Relaxed structures from a DFT study of the 180° domain wall on (11-20) in wurtzite Al0.750Mg0.125Hf0.125N

They can include metastable forms and reference structures, such as a clean host or a free molecule. Learned potentials proposed many of the starting structures, and made any amorphous part.

The alloy with the wall at one place (90 Al, 15 Hf, 15 Mg and 120 N atoms), relaxed in r2SCAN+rVV10:
240
Lattice="10.0318 0 0 0 11.0964 0 -0.0374 2.7535 24.0959" pbc="T T T"
N 0.391 10.327 0.733
N 7.682 3.026 0.827
N 2.823 3.076 0.827
Hf 4.908 3.061 0.82
Al 7.324 4.835 0.842
N 0.256 4.854 0.809
N 2.821 8.577 0.843
Al 2.28 10.415 0.823
Mg 7.317 10.548 0.807
Al 9.742 3.03 0.862
Al 2.172 4.859 0.915
N 5.392 5.062 0.852
N 7.945 8.603 0.915
Al 9.902 8.601 0.853
Al 4.718 8.652 0.884
N 5.241 10.371 0.954
N 0.338 7.538 2.303
N 2.766 0.316 2.397
Mg 9.9 0.322 2.385
Al 2.206 2.14 2.428
N 0.357 2.322 2.438
N 7.927 5.633 2.432
Al 9.838 5.75 2.427
Al 4.671 5.821 2.389
N 5.232 7.637 2.445
Al 2.221 7.659 2.402
Al 4.684 11.312 2.414
N 7.867 0.415 2.454
N 5.355 2.006 2.533
Al 7.291 2.125 2.473
N 2.79 5.785 2.458
Hf 7.298 7.582 2.486
N 5.39 4.775 3.825
N 2.769 8.657 3.925
N 2.83 3.047 4.01
Al 4.721 2.977 4.01
Al 9.792 3.044 4.046
Al 2.191 4.84 4.042
Al 7.316 4.789 4.016
Al 4.636 8.655 3.975
N 5.27 10.449 4.036
Al 2.181 10.504 4.023
Hf 7.37 10.501 4.047
N 7.868 3.023 4.054
N 0.295 4.897 4.065
N 7.858 8.525 4.133
Mg 9.956 8.573 4.075
N 0.32 10.538 4.159
Hf 4.813 5.752 5.545
N 5.432 7.709 5.471
N 2.855 11.462 5.528
Al 4.7 11.462 5.547
Al 2.243 2.135 5.617
N 5.339 2.166 5.596
N 2.803 5.646 5.632
N 7.764 5.757 5.607
N 0.341 2.167 5.651
Al 7.258 2.197 5.653
Al 9.746 5.787 5.672
Mg 2.156 7.645 5.665
Al 7.431 7.626 5.687
Al 9.826 11.423 5.669
N 7.884 11.519 5.733
N 0.119 7.562 5.814
N 5.424 10.59 7.103
N 2.815 3.032 7.243
Al 9.769 3.045 7.221
Al 4.724 3.054 7.181
N 7.874 3.084 7.184
N 5.412 4.801 7.191
N 0.277 4.856 7.246
Al 7.3 4.867 7.243
Hf 4.858 8.615 7.233
Mg 2.171 10.456 7.198
Al 7.381 10.516 7.217
Al 2.186 4.857 7.263
N 7.728 8.618 7.29
Al 9.725 8.59 7.275
N 0.113 10.439 7.258
N 2.889 8.538 7.373
N 5.415 2.223 8.69
N 0.277 2.124 8.807
Al 7.308 2.247 8.773
N 2.664 5.796 8.841
N 7.852 5.826 8.785
Al 9.778 5.82 8.816
Al 9.778 11.403 8.802
Hf 4.758 11.456 8.848
N 7.807 11.483 8.77
Al 2.169 2.177 8.853
Mg 4.726 5.786 8.85
Al 2.199 7.626 8.852
Al 7.293 7.61 8.867
N 0.29 7.666 8.851
N 2.749 11.463 8.945
N 5.416 7.753 8.979
N 7.902 3.137 10.277
N 2.631 3.079 10.432
Mg 4.702 3.068 10.405
Al 9.767 3.06 10.409
N 0.235 4.918 10.434
Al 2.128 4.88 10.396
Al 7.319 4.889 10.39
N 7.939 8.413 10.441
Al 9.828 8.538 10.429
N 0.239 10.421 10.383
Al 2.167 10.445 10.442
N 5.458 4.926 10.502
N 2.776 8.586 10.459
Al 4.683 8.607 10.467
N 5.288 10.391 10.548
Hf 7.371 10.397 10.456
Mg 7.315 2.14 11.943
N 5.267 1.933 11.982
Al 2.191 2.126 12.01
N 2.695 5.819 12.021
N 7.819 5.805 12.049
Al 9.742 5.804 12.021
Hf 4.757 5.893 12.043
N 0.313 7.614 12.014
Al 7.303 7.626 12.017
Al 2.18 7.68 12.039
N 5.391 7.844 12.044
N 2.738 11.358 11.999
N 7.983 11.366 12
Al 9.82 11.371 12.034
N 0.263 2.144 12.05
Al 4.646 11.32 12.118
N 7.898 8.498 13.526
Al 9.824 8.6 13.525
N 0.304 10.334 13.476
Hf 4.936 2.981 13.623
N 2.829 3.078 13.563
Al 9.654 3.065 13.622
Al 2.156 4.827 13.586
N 0.231 4.883 13.606
Al 7.332 4.885 13.633
N 2.792 8.587 13.588
Al 4.707 8.706 13.591
Al 2.188 10.452 13.594
Mg 7.362 10.474 13.647
N 7.672 3.097 13.714
N 5.395 4.97 13.711
N 5.231 10.457 13.666
N 4.882 7.586 15.14
N 2.347 11.466 15.102
N 2.336 5.796 15.22
Al 2.831 7.591 15.205
Mg 0.29 11.413 15.247
Al 2.817 2.101 15.273
N 9.765 2.261 15.285
N 7.35 5.737 15.341
Al 0.42 5.79 15.295
Hf 7.918 7.664 15.322
N 9.962 7.651 15.281
Al 5.424 11.393 15.275
N 4.828 2.074 15.436
Al 7.903 2.15 15.355
Al 5.417 5.804 15.351
N 7.342 11.454 15.428
N 2.247 3.147 16.697
Al 0.387 3.076 16.805
Al 2.877 4.882 16.826
N 2.383 8.405 16.828
Mg 2.717 10.459 16.765
N 4.795 10.488 16.773
Al 5.424 3.121 16.895
N 7.324 3.106 16.904
N 4.803 4.919 16.859
Al 7.955 4.863 16.918
N 9.837 4.929 16.855
Al 0.479 8.565 16.919
Hf 5.24 8.561 16.9
Al 7.987 10.529 16.889
N 9.871 10.344 17.024
N 7.329 8.681 17.053
Al 7.944 2.209 18.448
Al 2.832 7.554 18.449
N 7.278 11.489 18.389
N 9.872 13.2 18.431
Mg 2.765 2.254 18.456
N 4.852 2.37 18.471
Al 0.397 5.748 18.476
N 2.304 5.736 18.477
Al 5.384 5.744 18.497
N 7.305 5.817 18.452
N 4.714 7.493 18.514
Al 7.975 7.587 18.537
N 9.877 7.611 18.475
Al 0.523 11.39 18.464
Hf 5.133 11.493 18.486
N 2.408 11.347 18.576
N 9.763 4.81 19.934
N 7.329 3.064 20.027
Al 7.915 4.872 20.039
N 2.287 8.593 19.972
Hf 7.905 10.446 20.008
Al 0.378 3.049 20.052
Al 5.405 3.088 20.1
Al 2.896 4.828 20.084
N 4.837 4.903 20.094
Mg 5.394 8.482 20.142
N 7.47 8.463 20.119
Al 0.377 8.575 20.053
Al 2.855 10.435 20.102
N 9.947 10.467 20.088
N 2.229 3.111 20.197
N 4.785 10.419 20.189
N 4.729 13.148 21.502
N 7.23 11.514 21.601
Al 2.869 13.227 21.644
N 9.836 13.183 21.636
Al 7.927 13.335 21.63
Mg 0.306 5.706 21.684
N 2.364 5.696 21.685
Al 5.453 5.77 21.673
N 7.384 5.79 21.661
Hf 2.803 7.629 21.731
Al 8.026 7.56 21.688
N 9.924 7.763 21.693
N 2.333 11.325 21.733
Al 0.452 11.406 21.69
Al 5.29 11.422 21.677
N 4.833 7.568 21.856
N 7.364 3.073 23.117
Mg 5.313 2.948 23.228
Al 2.871 4.784 23.229
Al 7.921 4.785 23.238
N 4.791 4.893 23.165
N 9.852 10.429 23.221
Al 0.364 3.005 23.265
N 2.342 3.007 23.256
N 7.367 8.459 23.253
Al 0.356 8.614 23.293
Al 5.415 8.61 23.264
Al 2.902 10.449 23.306
N 4.928 10.44 23.291
Hf 7.804 10.451 23.251
N 9.806 4.775 23.409
N 2.29 8.671 23.433
